Relaxed structures from a DFT study of Zr on Al's site in Al (Fm-3m)

They can include metastable forms and reference structures, such as a clean host or a free molecule. Learned potentials proposed many of the starting structures, and made any amorphous part.

A periodic cell (Al215Zr), relaxed in r2SCAN:
216
Lattice="0 11.9864 11.9864 11.9864 0 11.9864 11.9864 11.9864 0" pbc="T T T"
Zr 0 0 0
Al 2.028 2.028 0
Al 4.004 4.004 0
Al 5.993 5.993 0
Al 7.982 7.982 0
Al 9.959 9.959 0
Al 2.028 0 2.028
Al 0 2.028 2.028
Al 5.995 3.998 1.999
Al 3.998 5.995 1.999
Al 7.989 5.991 1.999
Al 5.991 7.989 1.999
Al 11.986 9.959 2.028
Al 9.959 11.986 2.028
Al 4.004 0 4.004
Al 5.995 1.999 3.998
Al 0 4.004 4.004
Al 3.993 3.993 3.993
Al 7.989 3.997 3.997
Al 1.999 5.995 3.998
Al 5.993 5.993 3.994
Al 9.988 5.991 3.998
Al 3.997 7.989 3.997
Al 7.994 7.994 3.993
Al 11.986 7.982 4.004
Al 5.991 9.988 3.998
Al 9.989 9.989 4.008
Al 13.983 9.989 4.008
Al 7.982 11.986 4.004
Al 11.986 11.986 4.014
Al 9.989 13.983 4.008
Al 13.983 13.983 4.008
Al 5.993 0 5.993
Al 3.998 1.999 5.995
Al 7.989 1.999 5.991
Al 1.999 3.998 5.995
Al 5.993 3.994 5.993
Al 9.988 3.998 5.991
Al 0 5.993 5.993
Al 3.994 5.993 5.993
Al 7.993 5.993 5.993
Al 11.986 5.993 5.993
Al 1.999 7.989 5.991
Al 5.993 7.993 5.993
Al 9.988 7.989 5.995
Al 13.985 7.989 5.995
Al 3.998 9.988 5.991
Al 7.989 9.988 5.995
Al 11.986 9.989 6.009
Al 15.984 9.988 5.995
Al 5.993 11.986 5.993
Al 9.989 11.986 6.009
Al 13.984 11.986 6.009
Al 7.989 13.985 5.995
Al 11.986 13.984 6.009
Al 9.988 15.984 5.995
Al 7.982 0 7.982
Al 5.991 1.999 7.989
Al 3.997 3.997 7.989
Al 7.994 3.993 7.994
Al 11.986 4.004 7.982
Al 1.999 5.991 7.989
Al 5.993 5.993 7.993
Al 9.988 5.995 7.989
Al 13.985 5.995 7.989
Al 0 7.982 7.982
Al 3.993 7.994 7.994
Al 7.989 7.989 7.989
Al 11.986 7.99 7.99
Al 5.995 9.988 7.989
Al 9.987 9.987 7.994
Al 13.986 9.987 7.994
Al 17.978 9.988 7.989
Al 4.004 11.986 7.982
Al 7.99 11.986 7.99
Al 11.986 11.986 8.002
Al 15.983 11.986 7.99
Al 5.995 13.985 7.989
Al 9.987 13.986 7.994
Al 13.986 13.986 7.994
Al 11.986 15.983 7.99
Al 9.988 17.978 7.989
Al 9.959 0 9.959
Al 11.986 2.028 9.959
Al 5.991 3.998 9.988
Al 9.989 4.008 9.989
Al 13.983 4.008 9.989
Al 3.998 5.991 9.988
Al 7.989 5.995 9.988
Al 11.986 6.009 9.989
Al 15.984 5.995 9.988
Al 5.995 7.989 9.988
Al 9.987 7.994 9.987
Al 13.986 7.994 9.987
Al 17.978 7.989 9.988
Al 0 9.959 9.959
Al 4.008 9.989 9.989
Al 7.994 9.987 9.987
Al 11.986 9.991 9.991
Al 15.979 9.987 9.987
Al 19.965 9.989 9.989
Al 2.028 11.986 9.959
Al 6.009 11.986 9.989
Al 9.991 11.986 9.991
Al 13.982 11.986 9.991
Al 17.964 11.986 9.989
Al 4.008 13.983 9.989
Al 7.994 13.986 9.987
Al 11.986 13.982 9.991
Al 15.979 13.986 9.987
Al 19.965 13.983 9.989
Al 5.995 15.984 9.988
Al 9.987 15.979 9.987
Al 13.986 15.979 9.987
Al 7.989 17.978 9.988
Al 11.986 17.964 9.989
Al 9.989 19.965 9.989
Al 13.983 19.965 9.989
Al 9.959 2.028 11.986
Al 7.982 4.004 11.986
Al 11.986 4.014 11.986
Al 5.993 5.993 11.986
Al 9.989 6.009 11.986
Al 13.984 6.009 11.986
Al 4.004 7.982 11.986
Al 7.99 7.99 11.986
Al 11.986 8.002 11.986
Al 15.983 7.99 11.986
Al 2.028 9.959 11.986
Al 6.009 9.989 11.986
Al 9.991 9.991 11.986
Al 13.982 9.991 11.986
Al 17.964 9.989 11.986
Al 4.014 11.986 11.986
Al 8.002 11.986 11.986
Al 11.986 11.986 11.986
Al 15.971 11.986 11.986
Al 19.959 11.986 11.986
Al 6.009 13.984 11.986
Al 9.991 13.982 11.986
Al 13.982 13.982 11.986
Al 17.964 13.984 11.986
Al 7.99 15.983 11.986
Al 11.986 15.971 11.986
Al 15.983 15.983 11.986
Al 9.989 17.964 11.986
Al 13.984 17.964 11.986
Al 11.986 19.959 11.986
Al 9.989 4.008 13.983
Al 13.983 4.008 13.983
Al 7.989 5.995 13.985
Al 11.986 6.009 13.984
Al 5.995 7.989 13.985
Al 9.987 7.994 13.986
Al 13.986 7.994 13.986
Al 4.008 9.989 13.983
Al 7.994 9.987 13.986
Al 11.986 9.991 13.982
Al 15.979 9.987 13.986
Al 19.965 9.989 13.983
Al 6.009 11.986 13.984
Al 9.991 11.986 13.982
Al 13.982 11.986 13.982
Al 17.964 11.986 13.984
Al 4.008 13.983 13.983
Al 7.994 13.986 13.986
Al 11.986 13.982 13.982
Al 15.979 13.986 13.986
Al 19.965 13.983 13.983
Al 9.987 15.979 13.986
Al 13.986 15.979 13.986
Al 17.978 15.984 13.985
Al 11.986 17.964 13.984
Al 15.984 17.978 13.985
Al 9.989 19.965 13.983
Al 13.983 19.965 13.983
Al 9.988 5.995 15.984
Al 11.986 7.99 15.983
Al 5.995 9.988 15.984
Al 9.987 9.987 15.979
Al 13.986 9.987 15.979
Al 7.99 11.986 15.983
Al 11.986 11.986 15.971
Al 15.983 11.986 15.983
Al 9.987 13.986 15.979
Al 13.986 13.986 15.979
Al 17.978 13.985 15.984
Al 11.986 15.983 15.983
Al 15.984 15.984 15.984
Al 19.98 15.979 15.979
Al 13.985 17.978 15.984
Al 17.98 17.98 15.98
Al 15.979 19.98 15.979
Al 19.975 19.975 15.984
Al 9.988 7.989 17.978
Al 7.989 9.988 17.978
Al 11.986 9.989 17.964
Al 9.989 11.986 17.964
Al 13.984 11.986 17.964
Al 11.986 13.984 17.964
Al 15.984 13.985 17.978
Al 13.985 15.984 17.978
Al 17.98 15.98 17.98
Al 15.98 17.98 17.98
Al 19.979 17.98 17.98
Al 17.98 19.979 17.98
Al 9.989 9.989 19.965
Al 13.983 9.989 19.965
Al 11.986 11.986 19.959
Al 9.989 13.983 19.965
Al 13.983 13.983 19.965
Al 15.979 15.979 19.98
Al 19.975 15.984 19.975
Al 17.98 17.98 19.979
Al 15.984 19.975 19.975
Al 19.98 19.98 19.98
